Relaxed structures from a DFT study of one Ca atom on free-standing monolayer 1H-MoS2 with O in place of one S of the upper face

They can include metastable forms and reference structures, such as a clean host or a free molecule. Learned potentials proposed many of the starting structures, and made any amorphous part.

A slab (CaMo27OS53), relaxed in r2SCAN+rVV10:
82
Lattice="14.2758 8.2421 0 -14.2758 8.2421 0 0 0 17" pbc="T T F"
S 0.002 0.002 6.22
S -11.076 8.249 6.349
S -4.769 2.757 6.418
S -1.603 2.768 6.368
S 1.604 2.769 6.351
S 4.769 2.755 6.396
S -9.505 5.488 6.397
S -6.341 5.495 6.421
S -3.176 5.49 6.424
S -0.001 5.51 6.399
S 3.175 5.502 6.408
S 6.34 5.5 6.413
S 9.501 5.486 6.399
S -7.923 8.243 6.407
S -4.756 8.236 6.424
S -1.588 8.24 6.424
S 1.586 8.247 6.421
S 4.753 8.248 6.423
S 11.073 8.248 6.378
S 7.92 8.251 6.416
S -6.343 10.984 6.414
S -3.17 10.978 6.418
S 0.001 10.978 6.418
S 3.165 10.99 6.422
S 6.342 10.991 6.423
S -1.597 13.709 6.378
S 1.595 13.714 6.367
Mo -1.554 0.911 7.845
Mo 1.577 0.911 7.837
Mo 0.01 14.685 7.845
Mo 0.009 3.653 7.922
Mo 3.172 3.656 7.944
Mo -11.108 6.424 7.92
Mo 11.096 6.406 7.929
Mo -9.524 9.163 7.944
Mo -6.348 3.666 7.976
Mo -3.169 3.651 7.97
Mo 6.343 3.663 7.961
Mo -7.935 6.412 7.962
Mo -4.758 6.406 7.979
Mo -1.584 6.404 7.97
Mo 1.585 6.407 7.963
Mo 4.755 6.41 7.97
Mo 7.929 6.412 7.963
Mo -6.348 9.156 7.97
Mo -3.173 9.154 7.979
Mo 0 9.155 7.977
Mo 3.168 9.162 7.978
Mo 6.339 9.161 7.977
Mo 9.505 9.171 7.964
Mo -4.759 11.904 7.964
Mo -1.581 11.892 7.966
Mo 1.577 11.916 7.968
Mo 4.753 11.912 7.968
O 0.029 0.017 8.922
S -1.536 2.682 9.48
S 1.568 2.688 9.458
S 4.751 2.744 9.502
S -4.759 2.751 9.521
S -9.54 5.515 9.5
S -6.355 5.5 9.526
S -3.165 5.481 9.524
S 0.006 5.467 9.501
S 3.166 5.478 9.512
S 6.343 5.493 9.517
S 9.523 5.499 9.502
S -7.95 8.247 9.511
S -4.764 8.24 9.529
S -1.586 8.232 9.528
S 1.586 8.233 9.526
S 4.753 8.24 9.528
S 7.929 8.243 9.52
S 11.145 8.249 9.478
S -11.164 8.256 9.457
S -6.348 10.991 9.518
S -3.173 10.99 9.521
S 0.003 10.99 9.521
S 3.164 11.005 9.523
S 6.335 10.997 9.527
S -1.559 13.775 9.482
S 1.555 13.814 9.477
Ca 13.479 7.799 10.78

A slab (CaMo27OS53), relaxed in r2SCAN+rVV10:
82
Lattice="14.2758 8.2421 0 -14.2758 8.2421 0 0 0 17" pbc="T T F"
S -0.001 0.009 6.221
S -1.596 13.721 6.35
S -4.772 2.762 6.42
S -1.607 2.781 6.379
S 1.604 2.781 6.378
S 4.769 2.762 6.42
S -9.505 5.497 6.4
S -6.348 5.507 6.426
S -3.186 5.509 6.419
S -0.001 5.523 6.399
S 3.184 5.509 6.418
S 6.345 5.507 6.425
S 9.503 5.497 6.399
S -11.079 8.256 6.369
S -7.935 8.258 6.425
S -4.767 8.253 6.425
S -1.594 8.254 6.414
S 1.591 8.254 6.414
S 4.765 8.254 6.425
S 7.933 8.258 6.425
S 11.077 8.256 6.368
S -6.349 10.996 6.423
S -3.178 10.993 6.408
S -0.001 10.987 6.396
S 3.176 10.993 6.408
S 6.347 10.996 6.423
S 1.594 13.721 6.35
Mo -12.711 9.144 7.846
Mo 12.709 9.144 7.846
Mo -0.001 14.673 7.837
Mo -0.001 3.683 7.929
Mo -11.118 6.418 7.922
Mo 11.116 6.418 7.922
Mo -1.58 11.919 7.944
Mo 1.578 11.919 7.944
Mo -6.349 3.675 7.979
Mo -3.188 3.676 7.966
Mo 3.187 3.676 7.965
Mo 6.347 3.675 7.978
Mo -7.94 6.421 7.971
Mo -4.764 6.423 7.98
Mo -1.589 6.422 7.964
Mo 1.587 6.422 7.964
Mo 4.761 6.424 7.979
Mo 7.938 6.421 7.97
Mo -9.532 9.171 7.97
Mo -6.351 9.169 7.98
Mo -3.175 9.172 7.971
Mo -0.001 9.17 7.961
Mo 3.172 9.172 7.97
Mo 6.349 9.169 7.98
Mo 9.53 9.17 7.97
Mo -4.757 11.918 7.963
Mo 4.755 11.918 7.964
O -0.001 16.462 8.92
S -1.569 2.717 9.481
S 1.567 2.718 9.481
S -4.761 2.755 9.523
S 4.759 2.756 9.523
S -9.547 5.514 9.502
S -6.356 5.509 9.53
S -3.173 5.506 9.522
S -0.001 5.498 9.502
S 3.171 5.506 9.521
S 6.354 5.51 9.529
S 9.544 5.514 9.502
S -11.187 8.241 9.48
S 11.185 8.241 9.479
S -7.949 8.252 9.526
S -4.76 8.258 9.53
S -1.586 8.254 9.518
S 1.583 8.254 9.518
S 4.757 8.258 9.529
S 7.947 8.252 9.525
S -6.337 11.005 9.528
S -3.161 11.014 9.512
S -0.001 11.009 9.502
S 3.158 11.013 9.512
S 6.335 11.005 9.528
S -1.545 13.792 9.458
S 1.542 13.792 9.458
Ca 0.002 0.919 10.779

A slab (CaMo27OS53), relaxed in r2SCAN+rVV10:
82
Lattice="14.2758 8.2421 0 -14.2758 8.2421 0 0 0 17" pbc="T T F"
Ca -12.556 7.248 6.017
S -0.059 0.034 7.599
S -1.619 2.771 7.808
S 1.6 2.783 7.799
S -9.485 5.475 7.822
S -0.004 5.511 7.848
S 9.501 5.489 7.848
S -11.041 8.3 7.824
S 11.066 8.257 7.808
S -1.611 13.706 7.798
S 1.567 13.654 7.824
S -4.772 2.754 7.852
S 4.789 2.778 7.852
S -6.331 5.495 7.864
S -3.176 5.501 7.864
S 3.179 5.503 7.864
S 6.347 5.502 7.873
S -4.749 8.242 7.876
S -1.592 8.236 7.873
S 1.589 8.232 7.872
S 4.763 8.233 7.876
S 7.924 8.241 7.864
S -7.897 8.25 7.856
S -0.012 10.947 7.852
S -6.335 10.992 7.871
S -3.177 10.979 7.864
S 3.181 10.955 7.856
S 6.351 10.976 7.865
Mo -1.57 0.906 9.298
Mo 1.522 0.926 9.288
Mo -11.088 6.401 9.343
Mo -0.042 14.702 9.288
Mo -6.344 3.662 9.415
Mo -3.175 3.655 9.398
Mo -0.005 3.651 9.363
Mo 3.173 3.657 9.394
Mo 6.354 3.67 9.421
Mo -7.93 6.411 9.399
Mo -4.754 6.408 9.426
Mo -1.585 6.402 9.418
Mo 1.584 6.4 9.417
Mo 4.759 6.406 9.429
Mo 7.938 6.413 9.418
Mo 11.111 6.42 9.363
Mo -0.002 9.146 9.422
Mo 3.174 9.148 9.425
Mo -9.485 9.186 9.395
Mo -6.336 9.16 9.424
Mo -3.169 9.159 9.429
Mo 6.349 9.155 9.426
Mo 9.523 9.163 9.398
Mo -4.751 11.911 9.417
Mo -1.581 11.907 9.394
Mo 1.577 11.862 9.396
Mo 4.758 11.903 9.4
O -0.011 0.006 10.297
S -1.562 2.682 10.911
S 1.554 2.683 10.905
S -9.543 5.509 10.932
S -11.174 8.254 10.872
S 11.171 8.253 10.911
S -1.547 13.796 10.905
S 1.54 13.792 10.872
S -4.75 2.742 10.961
S 4.753 2.749 10.962
S -6.353 5.496 10.967
S -3.166 5.473 10.971
S -0.002 5.456 10.953
S 3.164 5.471 10.969
S 6.355 5.498 10.979
S 9.549 5.515 10.953
S -7.939 8.242 10.964
S -4.754 8.241 10.983
S -1.584 8.231 10.979
S 1.585 8.229 10.976
S 4.761 8.238 10.983
S 7.952 8.246 10.971
S -6.334 10.996 10.976
S -3.157 11.007 10.969
S -0.004 10.993 10.962
S 3.168 10.996 10.964
S 6.339 10.995 10.968

A slab (CaMo27OS53), relaxed in r2SCAN+rVV10:
82
Lattice="14.2758 8.2421 0 -14.2758 8.2421 0 0 0 17" pbc="T T F"
Ca -1.698 0.981 5.975
S -14.223 8.21 7.636
S 1.624 2.763 7.848
S -1.581 13.693 7.847
S -4.789 2.765 7.875
S -1.594 2.814 7.856
S -9.515 5.493 7.889
S -6.354 5.508 7.907
S -3.184 5.519 7.901
S 0.012 5.527 7.89
S 3.181 5.507 7.907
S 6.34 5.497 7.914
S -7.931 8.246 7.907
S -4.766 8.247 7.918
S -1.591 8.245 7.914
S 4.75 8.245 7.918
S 7.905 8.24 7.901
S 11.042 8.214 7.855
S -11.08 8.255 7.857
S 1.591 8.25 7.915
S -9.499 10.998 7.897
S -6.35 10.981 7.915
S -3.179 10.975 7.907
S 0.001 10.969 7.897
S 3.169 10.986 7.907
S 6.328 10.99 7.907
S -4.781 13.71 7.89
S 1.586 13.71 7.857
Mo -1.54 0.891 9.312
Mo 1.555 0.907 9.346
Mo -0.01 14.682 9.347
Mo -6.354 3.668 9.448
Mo -3.198 3.665 9.428
Mo 0.032 3.665 9.405
Mo 3.177 3.656 9.438
Mo -11.121 6.42 9.412
Mo -9.529 9.165 9.444
Mo 9.503 9.179 9.428
Mo -1.578 11.903 9.438
Mo 1.574 11.911 9.444
Mo -3.156 14.622 9.405
Mo 6.344 3.664 9.465
Mo -7.946 6.413 9.456
Mo -4.765 6.414 9.465
Mo -1.584 6.407 9.455
Mo 1.589 6.415 9.459
Mo 4.758 6.412 9.47
Mo 7.935 6.409 9.455
Mo -6.354 9.156 9.471
Mo -3.175 9.157 9.47
Mo -0.001 9.157 9.465
Mo 3.169 9.166 9.471
Mo 6.339 9.161 9.465
Mo -4.761 11.9 9.459
Mo 4.748 11.915 9.456
O -0.009 0.004 10.343
S -1.557 2.68 10.921
S 11.177 8.25 10.92
S -4.756 2.745 10.992
S 1.564 2.688 10.955
S 4.745 2.743 11.005
S -9.553 5.515 10.995
S -6.359 5.494 11.01
S -3.171 5.475 11.004
S 0.005 5.466 10.994
S 3.167 5.478 11.011
S 6.352 5.498 11.018
S -7.958 8.244 11.013
S -4.765 8.24 11.025
S -1.586 8.233 11.018
S 1.584 8.242 11.021
S 4.757 8.247 11.024
S 7.949 8.25 11.003
S -11.181 8.254 10.956
S -6.346 10.991 11.021
S -3.161 11.002 11.011
S -0.003 11.002 11.006
S 3.157 11.011 11.013
S 6.338 11.001 11.01
S -4.731 13.746 10.993
S -1.546 13.784 10.956
S 1.537 13.797 10.956

A slab (CaMo27OS53), relaxed in r2SCAN+rVV10:
82
Lattice="14.2758 8.2421 0 -14.2758 8.2421 0 0 0 17" pbc="T T F"
Ca -0.001 1.984 6.016
S -0.001 16.416 7.6
S -1.668 2.769 7.825
S 1.666 2.77 7.825
S -0.001 5.53 7.823
S -11.067 8.234 7.8
S 11.064 8.233 7.8
S -4.772 13.723 7.849
S -1.592 13.694 7.809
S 1.59 13.694 7.809
S 4.77 13.723 7.849
S -6.353 5.499 7.873
S -3.198 5.516 7.857
S 3.196 5.516 7.857
S 6.351 5.499 7.873
S -7.921 8.241 7.865
S -4.765 8.247 7.877
S 4.763 8.247 7.877
S 7.919 8.241 7.865
S -1.595 8.251 7.865
S 1.593 8.251 7.865
S -9.476 10.997 7.853
S -6.338 10.985 7.874
S -3.177 10.981 7.865
S -0.001 10.972 7.853
S 3.175 10.981 7.865
S 6.336 10.985 7.874
S 9.474 10.997 7.853
Mo -0.001 3.678 9.344
Mo -12.712 9.096 9.29
Mo 12.711 9.095 9.29
Mo -0.001 14.669 9.3
Mo -3.214 3.674 9.396
Mo 3.212 3.674 9.397
Mo -7.942 6.411 9.418
Mo -4.766 6.414 9.426
Mo -1.589 6.408 9.401
Mo 1.586 6.408 9.401
Mo 4.764 6.414 9.426
Mo 7.939 6.411 9.418
Mo -9.523 9.159 9.396
Mo -6.349 9.157 9.43
Mo -3.174 9.16 9.426
Mo -0.001 9.156 9.416
Mo 3.172 9.16 9.426
Mo 6.347 9.157 9.43
Mo 9.521 9.159 9.395
Mo -7.921 11.907 9.423
Mo -4.754 11.907 9.419
Mo -1.579 11.905 9.399
Mo 1.577 11.905 9.399
Mo 4.752 11.907 9.419
Mo 7.919 11.907 9.423
Mo -3.161 14.652 9.364
Mo 3.159 14.652 9.364
O -0.001 16.47 10.299
S -1.562 2.678 10.874
S 1.56 2.678 10.874
S -0.001 5.462 10.933
S -11.176 8.244 10.907
S 11.174 8.244 10.907
S -1.544 13.787 10.913
S 1.541 13.787 10.913
S -6.358 5.498 10.977
S -3.17 5.485 10.965
S 3.167 5.485 10.966
S 6.355 5.498 10.978
S -7.956 8.244 10.97
S -4.761 8.244 10.984
S -1.585 8.232 10.969
S 1.582 8.231 10.969
S 4.759 8.244 10.984
S 7.954 8.244 10.97
S -9.519 10.981 10.963
S -6.338 10.994 10.981
S -3.159 11.003 10.972
S -0.001 10.997 10.961
S 3.157 11.003 10.972
S 6.336 10.994 10.981
S 9.517 10.981 10.963
S -4.726 13.752 10.954
S 4.724 13.752 10.954
